Relaxed surfaces of KWNb2CsBi2O12 (C2)

Miller indices refer to the conventional cell with roughly a = 13.1 Å, b = 7.5 Å, c = 8.3 Å, beta = 121.7°. A slab's termination, or an adsorbate's site, needn't be the most stable one. Unless it was free, the lattice is the bulk crystal's, which may come from another functional.

A (001) slab (8 Bi, 4 Cs, 4 K, 8 Nb, 48 O and 4 W atoms), relaxed in r2SCAN with the first 18 atoms held:
76
Lattice="7.5698 0 0 0.0108 13.105 0 0 0 30.0373" pbc="T T F"
O 2.34 1.229 13.458
O 5.365 1.403 13.521
O 3.679 3.943 13.519
O 6.13 7.781 13.458
O 1.586 7.955 13.521
O 7.469 10.496 13.519
Bi 3.804 2.197 14.565
Bi 0.025 8.75 14.565
Cs 0.029 0.024 15.019
Cs 3.819 6.576 15.019
Bi 0.047 4.397 15.472
Bi 3.837 10.949 15.472
O 7.523 2.647 16.516
O 6.168 5.379 16.518
O 3.744 9.2 16.516
O 2.389 11.932 16.518
O 1.619 5.179 16.579
O 5.409 11.731 16.579
Cs 3.809 2.229 8.522
Bi 3.822 6.632 8.681
Bi 0.028 13.057 8.679
O 1.596 0.806 9.722
O 6.117 0.977 9.659
O 3.726 4.83 9.662
O 2.358 7.581 9.704
O 7.501 11.321 9.697
O 5.418 7.367 9.757
O 3.77 0.58 11.269
O 2.388 2.904 11.27
O 5.168 3.018 11.268
K 0.022 4.388 11.313
O 7.563 7.126 11.318
O 6.187 9.504 11.33
K 3.827 10.908 11.287
O 1.454 9.583 11.36
Nb 5.571 0.953 11.611
W 1.824 1.222 11.619
Nb 3.994 4.442 11.624
Nb 1.786 7.515 11.591
W 5.645 7.814 11.6
Nb 0.227 10.935 11.617
O 0.086 1.609 11.894
O 2.397 5.763 11.878
O 5.237 5.774 11.916
O 3.902 8.146 11.904
O 1.445 12.35 11.895
O 6.186 12.336 11.888
O 6.198 0.766 18.14
O 1.445 0.862 18.143
O 3.785 4.945 18.139
O 2.416 7.294 18.139
O 0.025 11.524 18.123
O 5.215 7.396 18.165
Nb 0.23 2.216 18.429
Nb 5.588 5.357 18.407
W 1.86 5.616 18.422
Nb 4.029 8.831 18.441
Nb 1.83 11.867 18.425
W 5.641 12.173 18.435
K 3.834 2.185 18.732
K 0.053 8.768 18.738
O 2.41 10.123 18.681
O 5.277 10.168 18.713
O 3.909 12.54 18.712
O 1.44 3.613 18.777
O 6.209 3.631 18.765
O 0.121 5.98 18.757
O 2.342 5.609 20.315
O 3.692 8.366 20.341
O 6.136 12.144 20.28
O 1.638 12.318 20.337
O 7.501 1.762 20.371
O 5.395 5.782 20.378
Bi 3.817 6.635 21.358
Bi 0.059 13.068 21.356
Cs 0.021 4.37 21.517

A (11-1) slab (4 Bi, 2 Cs, 2 K, 4 Nb, 24 O and 2 W atoms), relaxed in r2SCAN with the first 14 atoms held:
38
Lattice="7.5698 0 0 -0.0248 8.1129 0 0 0 27.7552" pbc="T T F"
Bi 3.74 7.836 11.671
O 3.734 3.359 12.075
Nb 5.533 2.894 12.23
W 1.797 2.732 12.464
O 0.06 2.276 12.604
Bi -0.017 5.886 13.033
O 1.555 4.531 13.093
O 6.104 4.475 13.294
O 3.615 7.774 13.705
O 5.164 2.013 14.126
O 2.352 2.082 14.05
Nb 3.963 1.009 15.133
K 7.561 1.042 15.1
Cs 3.755 5.091 15.112
O 7.184 4.583 8.284
O 1.932 5.894 9.349
K 4.125 4.433 9.354
Cs 0.043 0.83 9.543
Nb 0.508 4.866 9.78
O 1.468 3.376 10.615
O 6.21 3.539 10.688
O 7.221 6.154 11.04
O 2.261 1.096 11.546
O 5.341 1.013 11.597
O 2.319 7.998 16.141
O 5.207 8.099 16.193
O 3.653 2.305 16.63
O 6.143 5.767 17.078
O 7.524 8.065 17.619
Nb 1.739 7.655 17.821
W 5.529 7.449 17.979
O 3.83 6.984 18.196
O 1.418 5.784 18.29
Bi 3.763 2.385 18.649
Bi 7.165 4.906 18.645
O 5.373 1.041 18.745
O 2.287 0.978 18.973
O 6.27 6.586 19.519

A (100) slab (4 Bi, 2 Cs, 2 K, 4 Nb, 24 O and 2 W atoms), relaxed in r2SCAN with the first 15 atoms held:
38
Lattice="7.5644 0 0 0 8.0948 0 0 0 27.8376" pbc="T T F"
O 0.023 6.866 12.023
Nb 1.827 6.425 12.154
Nb 5.609 6.243 12.475
O 3.805 5.803 12.606
Bi 3.785 1.326 12.98
O 5.36 0.033 13.063
O 2.316 8.027 13.226
O 7.459 3.241 13.722
O 1.341 5.544 14.13
O 6.178 5.563 14.116
Cs 0.006 0.526 15.08
W 0.157 4.574 15.08
K 3.772 4.574 15.08
O 1.341 3.603 16.031
O 6.178 3.584 16.044
O 3.329 7.99 8.215
O 5.531 1.242 9.161
K 0.132 7.782 9.448
Cs 3.835 4.311 9.536
W 4.191 0.215 9.694
O 5.173 6.933 10.371
O 2.46 7.107 10.58
O 3.458 1.483 10.896
O 6.076 4.595 11.442
O 1.577 4.531 11.519
Bi 0.011 3.222 11.645
O 7.455 5.868 16.485
O 2.427 1.162 16.854
O 3.833 3.452 17.515
Nb 5.627 3.065 17.73
Nb 1.83 2.783 17.98
O 5.271 1.167 18.066
O 0.047 2.376 18.058
Bi 3.463 0.229 18.37
O 1.607 4.605 18.64
Bi 0.028 5.901 18.565
O 6.09 4.514 18.886
O 2.563 1.794 19.448

A (111) slab (6 Bi, 3 Cs, 3 K, 6 Nb, 36 O and 3 W atoms), relaxed in r2SCAN with the first 27 atoms held:
57
Lattice="7.5698 0 0 -0.014 11.0791 0 0 0 30.7215" pbc="T T F"
Bi 0.008 8.708 12.485
O 6.106 1.535 12.985
O 1.561 1.633 13.142
Nb 0.197 5.183 13.498
K 3.795 5.153 13.462
Cs 3.78 10.704 13.471
O 1.58 8.641 13.839
O 6.129 8.837 13.914
Bi 0 1.616 14.454
O 1.428 6.069 14.583
O 6.159 6.077 14.556
O 7.444 3.635 14.706
O 3.758 7.519 14.911
Nb 5.558 7.629 15.389
W 1.822 7.847 15.571
O 0.085 7.944 16.039
O 3.719 0.768 16.267
O 2.377 9.365 16.368
O 5.189 9.435 16.443
Bi 3.813 2.789 16.524
O 2.326 6.695 17.024
O 5.351 6.793 17.181
Cs 0.015 4.784 17.51
K 0.016 10.313 17.501
Nb 3.988 10.343 17.537
O 5.384 2.722 17.878
O 2.364 2.918 17.953
O 3.847 1.363 7.986
O 6.386 10.649 8.229
Bi 3.839 3.389 8.331
K 1.385 10.824 8.481
Nb 4.863 0.019 9.022
O 3.83 9.647 9.152
O 5.375 3.439 9.722
O 2.331 3.512 9.697
Cs 0.054 5.334 9.659
O 2.304 0.795 10.631
O 5.314 0.881 10.678
O 7.557 2.458 10.891
Nb 1.838 2.362 11.284
W 5.638 2.641 11.479
O 3.868 2.809 11.937
O 7.461 6.701 12.232
O 6.165 4.197 12.325
O 1.399 4.351 12.41
Bi 3.793 6.815 18.482
O 2.388 0.086 18.725
O 5.3 0.171 18.663
O 3.707 8.855 18.725
O 0.036 1.59 18.862
Nb 1.816 1.702 19.308
W 5.572 1.829 19.539
O 3.883 2.018 20.022
O 6.32 3.439 20.366
O 6.241 0.951 21.132
O 1.461 2.187 21.168
Bi 7.214 2.542 22.029

A (33-2) slab (12 Bi, 6 Cs, 6 K, 12 Nb, 72 O and 6 W atoms), relaxed in r2SCAN with the first 49 atoms held:
114
Lattice="7.5698 0 0 -3.854 21.5196 0 0 0 30.8435" pbc="T T F"
O -0.15 4.147 12.544
Cs -0.035 9.755 12.512
Bi 3.715 17.363 12.641
W 1.747 20.475 12.637
O 1.379 12.946 12.706
O -1.461 12.973 12.704
O 5.359 0.855 12.783
O 0.01 20.07 12.889
O 2.339 0.852 12.993
K 3.771 5.838 13.538
Nb 0.172 5.815 13.579
O 2.276 10.872 14.137
O 3.709 13.138 14.18
O 5.302 10.758 14.283
O 2.302 20.252 14.337
Nb -2.062 12.729 14.449
O -2.455 20.205 14.428
Bi -0.041 15.826 14.457
Cs -0.01 1.913 14.592
O -0.11 7.526 14.551
O 3.59 17.824 14.624
Bi 3.74 9.521 14.72
W 1.772 12.633 14.716
O 1.404 5.104 14.785
O 6.134 5.131 14.783
O 1.53 14.533 14.863
O 0.035 12.228 14.968
O -1.49 14.53 15.072
K -0.059 19.516 15.618
Nb 3.913 19.493 15.658
O 2.301 3.03 16.216
O 3.734 5.296 16.259
O 5.327 2.916 16.363
O 2.327 12.41 16.416
Nb 5.533 4.887 16.528
Bi -0.017 7.984 16.537
O 5.139 12.363 16.507
O 3.63 21.204 16.63
O 3.615 9.982 16.703
Cs 3.731 15.591 16.671
Bi 3.765 1.679 16.8
W 1.797 4.791 16.795
O 1.555 6.691 16.942
O -2.426 18.782 16.865
O 2.305 18.809 16.863
O 0.06 4.386 17.048
O 6.104 6.688 17.151
K -0.034 11.674 17.697
Nb 3.938 11.651 17.737
O 3.768 0.565 8.236
Cs 3.734 3.841 8.22
O 2.53 6.916 8.534
Bi 3.375 8.763 8.906
K -3.756 21.16 9.423
O 5.214 7.917 9.518
O 5.93 1.726 9.657
Nb 4.357 0.692 9.887
O 6.104 4.773 9.926
O 1.487 4.722 9.997
O -0.062 7.019 10.05
O -0.473 13.45 10.099
Nb 1.702 6.569 10.319
Cs 0.06 17.756 10.357
Bi -0.02 3.292 10.641
W 5.629 6.431 10.562
O 1.42 20.678 10.627
O 2.439 8.489 10.682
O -1.35 20.994 10.654
O 3.429 2.201 10.771
O 3.89 6.027 10.821
O 1.717 15.098 10.918
K 3.836 13.56 11.472
Nb 0.33 14.082 11.543
O -2.313 18.646 12.093
O 2.227 18.692 12.111
O 3.702 20.987 12.1
O 1.426 6.478 12.3
O 6.08 6.68 12.269
Nb -2.043 20.585 12.31
O -0.545 15.623 12.481
Bi 3.77 2.246 12.795
O -1.376 16.731 18.205
O -0.046 19.101 18.293
O 2.332 4.634 18.465
Bi 0.062 0.314 18.636
O 5.307 4.632 18.577
Nb 1.749 18.818 18.597
O 3.712 2.014 18.829
O 3.616 13.288 18.825
W -2.053 18.573 18.804
Cs 3.799 7.371 18.948
O 2.306 10.835 18.956
O 5.212 10.952 18.985
O 3.814 18.131 19.065
O -2.216 20.346 19.133
O 2.316 20.48 19.294
O 1.435 17.084 19.486
Nb 5.056 3.15 19.664
O 6.653 2.206 19.86
Bi -0.372 16.219 19.917
O -1.42 8.934 20.41
O -0.051 11.298 20.379
K 1.654 3.184 20.462
O -1.34 18.004 20.465
Nb 1.731 10.935 20.677
Bi 3.73 13.901 20.76
W 5.526 10.774 20.898
O 4.318 3.656 21.19
O 3.826 10.379 21.199
O -2.232 12.617 21.181
O 2.263 12.612 21.428
O 1.391 9.256 21.593
Bi -0.42 8.465 22.147
O -1.312 10.316 22.588

A (31-3) slab (10 Bi, 5 Cs, 5 K, 10 Nb, 60 O and 5 W atoms), relaxed in r2SCAN with the first 48 atoms held:
95
Lattice="11.113 0 0 5.1732 12.0407 0 0 0 31.1387" pbc="T T F"
O 2.438 0.038 12.696
Bi 14.655 10.362 12.824
O 6.806 4.834 12.938
Nb 8.678 8.211 13.029
O 12.592 10.193 12.979
K 5.94 2.206 13.147
Cs 11.496 2.222 13.153
O 4.461 6.082 13.253
O 10.259 11.602 13.329
O 9.594 4.538 13.534
Bi 13.511 6.116 13.48
O 6.794 7.397 13.87
O 2.286 4.259 14.318
O 8.287 9.854 14.316
O 3.593 1.75 14.532
W 5.94 5.928 14.469
Nb 8.375 11.704 14.495
O 9.441 7.367 14.662
O 5.074 4.113 14.967
O 13.551 7.166 15.227
Bi 9.481 5.45 15.355
O 7.419 5.28 15.51
O 6.806 11.962 15.469
Nb 3.505 3.299 15.561
K 5.94 9.334 15.679
Cs 11.496 9.35 15.684
O 10.401 1.169 15.784
O 5.086 6.69 15.861
Bi 8.338 1.203 16.011
O 9.594 11.666 16.065
O 1.621 2.484 16.401
O 3.114 4.941 16.847
O 13.399 11.388 16.849
W 0.767 1.016 17
Nb 3.202 6.792 17.026
O 14.706 8.878 17.064
O 4.268 2.455 17.193
O 5.074 11.241 17.498
O 8.378 2.254 17.758
Bi 4.308 0.537 17.886
O 2.245 0.368 18.041
O 12.746 7.049 18
Nb 14.617 10.427 18.092
Cs 6.323 4.437 18.215
K 11.88 4.422 18.21
O 10.401 8.298 18.315
O 11.025 1.777 18.392
O 4.42 6.754 18.596
O 10.013 3.788 8.142
Bi 7.941 3.87 8.272
O 13.858 8.795 8.271
O 11.879 5.599 9.103
O 7.586 2.084 9.182
O 14.029 11.641 9.334
W 11.245 4.041 9.573
Nb 13.617 9.835 9.635
O 1.568 3.097 9.852
O 10.258 2.029 10.085
O 7.836 4.911 10.074
K 10.479 7.494 10.098
O 11.9 9.689 10.396
Nb 8.739 1.221 10.47
Cs 5.647 6.99 10.6
O 9.624 10.99 10.73
Bi 7.562 11.059 10.925
O 14.829 9.288 11.045
O 10.38 4.518 11.105
O 6.818 0.253 11.338
O 8.251 2.706 11.822
O 7.455 9.178 11.774
Nb 8.413 4.576 11.939
W 11.1 10.862 11.896
O 8.684 6.664 12.002
O 9.508 0.17 12.051
O 10.23 9.012 12.45
Bi 8.447 8.873 18.648
O 12.76 9.683 18.951
O 9.294 4.233 19.276
O 9.076 0.132 19.445
Nb 9.221 1.934 19.443
W 11.918 8.189 19.55
O 4.327 9.647 19.728
O 8.856 10.461 19.764
O 8.193 7.027 19.928
O 11.097 6.278 20.094
Nb 9.408 5.688 20.368
Bi 4.326 7.69 20.396
K 11.528 11.375 20.545
O 13.401 7.542 20.572
Cs 6.28 11.733 20.638
O 7.773 2.299 20.756
O 11.085 8.877 20.918
O 10.437 2.29 21.066
O 9.071 4.891 22.089
Bi 8.972 2.843 22.391

A (31-3) slab (14 Bi, 7 Cs, 7 K, 14 Nb, 84 O and 7 W atoms), relaxed in r2SCAN with the first 49 atoms held:
133
Lattice="11.113 0 0 5.1732 12.0407 0 0 0 36.2013" pbc="T T F"
O 13.551 7.166 15.227
Bi 9.481 5.45 15.355
O 7.419 5.28 15.51
O 6.806 11.962 15.469
Nb 3.505 3.299 15.561
K 5.94 9.334 15.679
Cs 11.496 9.35 15.684
O 10.401 1.169 15.784
O 5.086 6.69 15.861
Bi 8.338 1.203 16.011
O 9.594 11.666 16.065
O 1.621 2.484 16.401
O 3.114 4.941 16.847
O 13.399 11.388 16.849
W 0.767 1.016 17
Nb 3.202 6.792 17.026
O 14.706 8.878 17.064
O 4.268 2.455 17.193
O 5.074 11.241 17.498
O 8.378 2.254 17.758
Bi 4.308 0.537 17.886
O 2.245 0.368 18.041
O 12.746 7.049 18
Nb 14.617 10.427 18.092
Cs 6.323 4.437 18.215
K 11.88 4.422 18.21
O 10.401 8.298 18.315
O 11.025 1.777 18.392
Bi 8.338 8.331 18.543
O 4.42 6.754 18.596
O 12.734 9.613 18.932
O 9.053 0.029 19.379
O 8.226 6.475 19.381
W 11.88 8.144 19.532
Nb 9.142 1.88 19.557
O 9.532 3.966 19.595
O 4.268 9.583 19.724
O 11.013 6.329 20.03
O 8.378 9.382 20.29
Bi 4.308 7.666 20.417
O 7.572 2.137 20.532
Nb 9.444 5.515 20.623
O 13.358 7.496 20.573
Cs 6.323 11.566 20.747
K 11.88 11.55 20.741
O 5.228 3.385 20.846
O 11.025 8.906 20.923
O 10.36 1.841 21.128
Bi 3.165 3.419 21.074
O 10.072 3.652 8.209
Bi 7.995 3.724 8.335
O 14.389 8.561 8.906
O 11.857 5.585 9.076
O 7.705 1.935 9.27
W 11.278 4.032 9.623
O 14.263 11.508 9.633
O 1.631 3.142 9.941
O 7.881 4.849 10.082
Nb 13.879 9.732 10.092
K 10.542 7.488 10.178
O 10.345 1.995 10.261
Nb 8.834 1.163 10.644
Cs 5.633 7.028 10.592
O 12.059 9.602 10.578
O 9.711 10.939 10.74
Bi 7.639 11.034 10.895
O 10.421 4.546 11.147
O 6.87 0.211 11.393
O 14.951 9.329 11.639
O 7.515 9.162 11.738
O 8.237 2.707 11.865
Nb 8.441 4.569 11.972
W 11.148 10.832 11.971
O 8.725 6.655 12.051
O 9.498 0.225 12.332
O 10.258 9.009 12.521
K 5.621 2.336 12.727
O 7.62 12.026 12.689
O 6.816 4.89 12.904
Cs 11.661 2.273 13.028
Nb 8.673 8.225 13.053
O 4.461 6.073 13.243
O 12.591 10.238 13.151
Bi 14.624 10.518 13.33
O 10.236 11.61 13.339
Bi 13.506 6.123 13.459
O 9.557 4.455 13.608
O 6.772 7.421 13.885
O 8.262 9.845 14.349
O 2.289 4.288 14.359
W 5.951 5.926 14.448
O 3.559 1.752 14.537
Nb 8.378 11.697 14.46
O 9.423 7.373 14.704
O 5.07 4.103 14.966
O 7.521 4.731 21.416
O 9.084 7.163 21.931
O 3.044 1.631 22.037
W 6.753 3.227 21.983
Nb 9.177 8.999 22.052
O 9.576 11.156 22.095
O 10.154 4.691 22.264
O 5.851 1.478 22.607
O 3.114 4.479 22.851
Bi 10.278 2.715 22.976
O 8.177 2.71 23.098
O 7.711 9.247 23.141
Nb 4.298 0.578 23.164
Cs 12.185 6.696 23.186
O 5.836 4.067 23.433
K 7.023 6.585 23.518
O 5.399 10.339 23.456
Bi 14.56 11.004 23.545
O 10.486 9.044 23.602
O 7.685 11.853 24.053
O 4.201 6.545 24.272
O 9.77 0.694 24.475
Nb 4.122 4.172 24.455
O 3.97 2.373 24.558
W 6.862 10.372 24.73
O 10.344 11.859 24.785
O 14.225 9.347 24.968
O 6.043 8.492 25.306
Nb 4.301 7.955 25.404
Bi 10.408 9.902 25.433
K 1.445 1.638 25.562
Cs 7.055 1.931 25.639
O 8.362 9.741 25.707
O 2.633 4.563 25.784
O 6.024 11.162 26.037
O 5.291 4.587 26.116
O 3.86 7.166 27.084
Bi 3.794 5.107 27.414

A (110) slab (4 Bi, 2 Cs, 2 K, 4 Nb, 24 O and 2 W atoms), relaxed in r2SCAN with the first 13 atoms held:
38
Lattice="7.5698 0 0 3.7654 7.1657 0 0 0 29.0632" pbc="T T F"
Nb 1.767 0.957 12.546
Cs 7.56 4.577 12.695
W 5.601 1.034 12.82
O 3.864 0.851 13.26
O 9.871 6.43 13.37
O 5.327 6.422 13.555
O 6.156 1.839 14.333
O 1.399 1.854 14.434
Bi 3.765 5.668 14.629
O 7.484 3.946 15.649
K 3.795 1.983 15.803
Nb 7.767 1.988 15.85
O 7.444 0.029 15.976
O 6.383 0.735 8.452
O 7.642 6.468 8.512
K 1.401 0.516 8.567
Nb 4.847 0.536 9.323
O 3.764 2.182 9.358
Bi 3.767 3.608 10.821
O 2.251 0.138 11.059
O 5.322 0.107 11.157
O 5.308 2.719 11.937
O 2.35 2.829 12.092
O 7.516 1.247 12.257
Bi 7.59 5.68 16.64
O 1.499 2.235 17.348
O 6.162 2.096 17.425
O 9.16 4.99 17.897
O 6.122 5.123 18.044
O 3.806 3.465 18.145
Nb 5.599 3.368 18.59
W 1.788 3.371 18.825
Cs 3.774 6.926 19.022
O 7.673 3.288 19.376
O 2.422 1.753 19.828
O 5.25 2.815 20.424
O 2.562 4.288 20.4
Bi 3.428 2.669 21.366

A (53-2) slab (12 Bi, 6 Cs, 6 K, 12 Nb, 72 O and 6 W atoms), relaxed in r2SCAN with the first 44 atoms held:
114
Lattice="13.4431 0 0 -3.4157 13.9185 0 0 0 27.085" pbc="T T F"
O 8.58 3.391 11.654
Bi 2.276 6.406 11.653
Nb 2.638 10.083 11.81
O 13.248 0.115 11.94
K 4.251 3.096 11.976
O 1.906 11.92 12.017
O 8.734 6.104 12.059
O 3.129 8.187 12.161
O 0.121 2.913 12.26
Bi 2.825 13.716 12.317
O 6.32 4.775 12.746
O 0.51 6.76 12.684
O 11.293 6.995 12.85
Cs 6.071 8.259 12.892
O 0.807 9.485 12.909
O -1.935 9.666 12.941
Nb 0.893 1.221 12.969
W -0.565 8.321 13.001
O 5.799 11.733 12.981
Bi 9.314 2.799 13.463
O -1.24 13.704 13.464
Nb 9.676 6.477 13.621
O 8.944 8.313 13.827
O 3.428 10.427 13.75
K 7.873 13.408 13.786
O 2.329 2.498 13.869
O 10.167 4.58 13.971
Bi 9.863 10.109 14.128
O 3.744 13.225 14.07
O 7.548 3.154 14.494
O -0.084 1.169 14.556
O 4.888 3.388 14.66
Cs -0.333 4.653 14.703
O 7.845 5.879 14.72
W 6.473 4.715 14.811
O 5.103 6.06 14.752
O -0.606 8.127 14.792
Nb 4.516 11.533 14.779
O 5.798 10.098 15.275
Bi -0.506 13.112 15.273
Nb 3.271 2.871 15.431
O 2.539 4.707 15.638
O 10.466 6.821 15.561
K 1.469 9.802 15.596
O 5.861 2.448 7.443
O 4.884 5.286 7.966
O -0.093 8.278 8.095
O 7.906 13.507 8.448
O 3.091 0.4 8.587
Nb 5.149 3.523 8.613
Bi 7.655 11.361 8.715
K 3.108 11.823 8.874
Cs 8.828 1.697 9.039
Bi 4.928 7.13 8.958
O 0.924 2.952 9.175
O 5.679 12.064 9.188
O 0.592 0.39 9.367
O 3.515 2.885 9.385
W 2.129 1.511 9.516
O 8.43 5.287 9.538
O 2.958 7.232 9.64
Nb 0.674 8.073 9.633
O 9.238 11.918 10.033
Nb 8.887 13.852 10.02
O 6.272 3.483 10.109
O 0.689 6.23 10.114
O 11.726 1.802 10.191
K 10.523 6.944 10.174
O 1.702 9.749 10.175
Bi -0.634 3.572 10.413
O 5.933 6.271 10.545
O 6.975 10.564 10.75
Cs -1.173 11.699 10.754
O -0.691 8.466 10.916
Nb 7.432 4.941 10.969
O 4.234 10.638 11.094
O 4.379 13.311 11.053
W 5.872 11.976 11.16
O 7.152 13.287 11.184
O 2.329 1.255 11.281
O 3.79 0.965 15.742
O 5.887 12.909 15.66
Bi 3.335 6.584 15.786
O 10.749 9.665 15.925
O -2.295 13.383 16.348
O 3.449 11.392 16.416
O 8.501 13.493 16.383
W 0.052 0.995 16.511
O 1.366 2.175 16.487
Cs 6.687 0.984 16.638
Nb -1.88 7.994 16.617
O 6.518 4.521 16.735
O 11.985 2.237 16.76
Bi 6.917 9.195 16.754
Nb 6.947 12.722 17.146
K 8.945 5.823 17.323
O -0.156 7.079 17.251
O 7.8 10.979 17.317
O 4.017 3.07 17.404
O -0.481 9.685 17.538
O 4.131 6.165 17.666
O 2.66 9.137 17.654
Nb 5.015 4.505 17.988
O 10.595 7.836 18.107
O 5.326 9.182 18.134
W 3.994 10.498 18.067
O 5.348 11.815 18.057
O 10.25 0.242 18.449
O -0.127 0.721 18.42
Cs 10.624 11.203 18.476
Bi 0.728 8.44 18.562
Bi 11.563 1.796 18.751
O 5.614 4.308 19.605
O 3.274 10.938 19.556

A (24-1) slab (12 Bi, 6 Cs, 6 K, 12 Nb, 72 O and 6 W atoms), relaxed in r2SCAN with the first 43 atoms held:
114
Lattice="13.4102 0 0 3.3601 13.9561 0 0 0 27.0484" pbc="T T F"
O 12.967 2.057 11.415
W 12.299 0.268 11.619
O 5.081 4.198 11.552
O 9.668 7.553 11.811
Bi 2.56 10.56 11.81
O 2.692 5.578 12.223
Nb 9.017 2.164 12.262
O 10.477 3.513 12.336
O 10.733 0.762 12.359
Cs 2.437 2.066 12.38
O 7.591 3.362 12.351
Nb 10.988 8.937 12.362
O 7.934 0.525 12.571
O 5.533 12.512 12.569
Bi 5.677 7.528 12.943
O 11.795 10.641 12.991
O 5.381 2.06 13.131
O 16.558 13.89 13.145
O 6.568 5.675 13.225
K 7.628 10.852 13.269
W 5.901 3.885 13.429
O 12.093 7.815 13.362
Bi 6.211 0.221 13.619
O 3.269 11.171 13.621
O 9.704 9.196 14.033
Nb 2.619 5.781 14.072
O 4.079 7.131 14.146
O 4.334 4.379 14.169
Cs 9.449 5.683 14.189
O 14.603 6.98 14.161
Nb 4.589 12.554 14.172
O 9.185 2.173 14.378
O 1.536 4.143 14.38
O 2.036 0.303 14.8
Bi 12.689 11.145 14.753
O 12.393 5.677 14.941
O 6.8 3.551 14.954
O 13.58 9.292 15.035
K 11.28 0.513 15.079
W 12.912 7.502 15.239
O 5.694 11.433 15.172
O 6.921 0.832 15.431
Bi 13.223 3.838 15.429
O 9.966 1.727 7.503
O 12.412 8.213 7.684
Bi 7.399 13.168 8.381
Bi 14.709 5.838 8.628
Cs 4.893 8.69 8.617
O 5.642 12.12 8.59
O 8.755 11.565 8.689
O 4.952 5.211 9.007
O 10.103 6.553 8.992
Nb 10.528 1.928 9.127
Nb 11.597 7.792 9.145
O 10.079 9.278 9.087
O 11.441 3.567 9.43
O 2.627 7.029 9.617
O 11.515 0.472 9.73
K 6.559 3.264 9.683
O 12.91 6.384 9.745
O 2.281 4.419 9.813
O 7.698 8.494 9.785
W 8.642 10.145 9.914
O 8.994 1.974 10.335
Bi 8.543 6.647 10.317
Cs 12.2 12.164 10.332
O 6.983 13.639 10.341
Nb 3.929 5.415 10.46
Nb 5.377 12.39 10.544
O 7.081 10.879 10.615
O 3.989 13.593 10.624
O 4.291 10.79 10.73
O 12.055 8.888 10.759
O 4.847 7.063 11.146
Bi 12.247 4.029 11.293
O 9.598 10.397 11.415
O 15.096 12.39 11.372
K 14.262 7.485 11.674
O 3.134 12.684 15.728
Nb 8.111 2.274 15.87
O 11.299 8.04 15.909
Nb 9.718 9.334 15.914
O 8.223 10.722 15.961
O 11.087 10.811 15.962
O 2.897 5.893 16.132
Cs 3.241 9.035 16.2
O 8.503 7.838 16.312
O 9.846 3.32 16.522
O 13.771 7.232 16.743
Bi 2.664 0.86 16.751
K 5.143 4.591 16.861
O 9.035 0.685 16.963
O 6.216 9.291 16.959
W 6.658 11.133 16.999
O 7.081 13.019 16.973
O 13.795 4.396 17.294
O 7.5 3.111 17.596
O 4.884 11.529 17.645
Nb 3.337 12.633 17.562
O 11.726 0.242 17.828
Nb 2.015 5.434 17.757
O 1.057 0.307 17.903
O 9.692 9.473 17.946
Bi 7.849 8.549 18.217
Cs 9.977 12.467 18.218
Bi 9.241 3.972 18.337
O 3.15 4.181 18.343
O 15.569 11.529 18.331
W 10.092 0.586 18.421
O 7.434 10.855 18.602
K 14.228 9.022 18.835
O 2.039 6.791 18.938
O 9.94 2.189 19.301
O 12.856 13.268 19.412
